Relaxed crystal structures

Cs2OsCl4F2 (I4/mmm), relaxed in r2SCAN+rVV10:
{"group": "I4/mmm", "cell": {"a": 7, "c": 10.004}, "sites": [["Cs", "4d", 0, 0.5, 0.25], ["Os", "2a", 0, 0, 0], ["Cl", "8h", 0.2378, 0.2378, 0], ["F", "4e", 0, 0, 0.1913]]}

Cs2OsO2Cl4 (I4/mmm), relaxed in r2SCAN+rVV10:
{"group": "I4/mmm", "cell": {"a": 7.036, "c": 9.959}, "sites": [["Cs", "4d", 0, 0.5, 0.25], ["Os", "2a", 0, 0, 0], ["Cl", "8h", 0.2411, 0.2411, 0], ["O", "4e", 0, 0, 0.1744]]}

Th6Pb2C (I4/mmm), relaxed in r2SCAN+rVV10:
{"group": "I4/mmm", "cell": {"a": 6.895, "c": 10.549}, "sites": [["Pb", "4d", 0, 0.5, 0.25], ["C", "2a", 0, 0, 0], ["Th", "8h", 0.2585, 0.2585, 0], ["Th", "4e", 0, 0, 0.2392]]}

Th6Tl2C (Fm-3m), relaxed in r2SCAN+rVV10:
{"group": "Fm-3m", "cell": {"a": 9.984}, "sites": [["Th", "24e", 0.2515, 0, 0], ["Tl", "8c", 0.25, 0.25, 0.25], ["C", "4a", 0, 0, 0]]}

Th8C (Fm-3m), relaxed in r2SCAN+rVV10:
{"group": "Fm-3m", "cell": {"a": 10.148}, "sites": [["Th", "8c", 0.25, 0.25, 0.25], ["Th", "24e", 0.2483, 0, 0], ["C", "4a", 0, 0, 0]]}

La2Th4Pb2C (I4/mmm), relaxed in r2SCAN+rVV10:
{"group": "I4/mmm", "cell": {"a": 6.855, "c": 10.923}, "sites": [["Pb", "4d", 0, 0.5, 0.25], ["C", "2a", 0, 0, 0], ["Th", "8h", 0.257, 0.257, 0], ["La", "4e", 0, 0, 0.24]]}

La4Pb3 (I-43d), relaxed in r2SCAN+rVV10:
{"group": "I-43d", "cell": {"a": 9.868}, "sites": [["Pb", "12a", 0.375, 0, 0.25], ["La", "16c", 0.069, 0.069, 0.069]]}

La4Y2Pb2C (I4/mmm), relaxed in r2SCAN+rVV10:
{"group": "I4/mmm", "cell": {"a": 6.85, "c": 10.71}, "sites": [["Pb", "4d", 0, 0.5, 0.25], ["C", "2a", 0, 0, 0], ["La", "8h", 0.2651, 0.2651, 0], ["Y", "4e", 0, 0, 0.2237]]}

La6Pb2C (Fm-3m), relaxed in r2SCAN+rVV10:
{"group": "Fm-3m", "cell": {"a": 10.259}, "sites": [["La", "24e", 0.2465, 0, 0], ["Pb", "8c", 0.25, 0.25, 0.25], ["C", "4a", 0, 0, 0]]}

La4Gd2Pb2C (I4/mmm), relaxed in r2SCAN+rVV10:
{"group": "I4/mmm", "cell": {"a": 7.01, "c": 10.459}, "sites": [["Pb", "4d", 0, 0.5, 0.25], ["C", "2a", 0, 0, 0], ["La", "8h", 0.2556, 0.2556, 0], ["Gd", "4e", 0, 0, 0.2307]]}

Y2Th6C (I4/mmm), relaxed in r2SCAN+rVV10:
{"group": "I4/mmm", "cell": {"a": 7.247, "c": 10.132}, "sites": [["Th", "4d", 0, 0.5, 0.25], ["C", "2a", 0, 0, 0], ["Th", "8h", 0.2452, 0.2452, 0], ["Y", "4e", 0, 0, 0.2421]]}

La4Th2Sn2C (I4/mmm), relaxed in r2SCAN+rVV10:
{"group": "I4/mmm", "cell": {"a": 7.075, "c": 10.213}, "sites": [["Sn", "4d", 0, 0.5, 0.25], ["C", "2a", 0, 0, 0], ["La", "8h", 0.2584, 0.2584, 0], ["Th", "4e", 0, 0, 0.2358]]}

La4Gd2Pb2C (I4/mmm), relaxed in PBEsol:
{"group": "I4/mmm", "cell": {"a": 6.901, "c": 10.398}, "sites": [["Pb", "4d", 0, 0.5, 0.25], ["C", "2a", 0, 0, 0], ["La", "8h", 0.2584, 0.2584, 0], ["Gd", "4e", 0, 0, 0.2287]]}
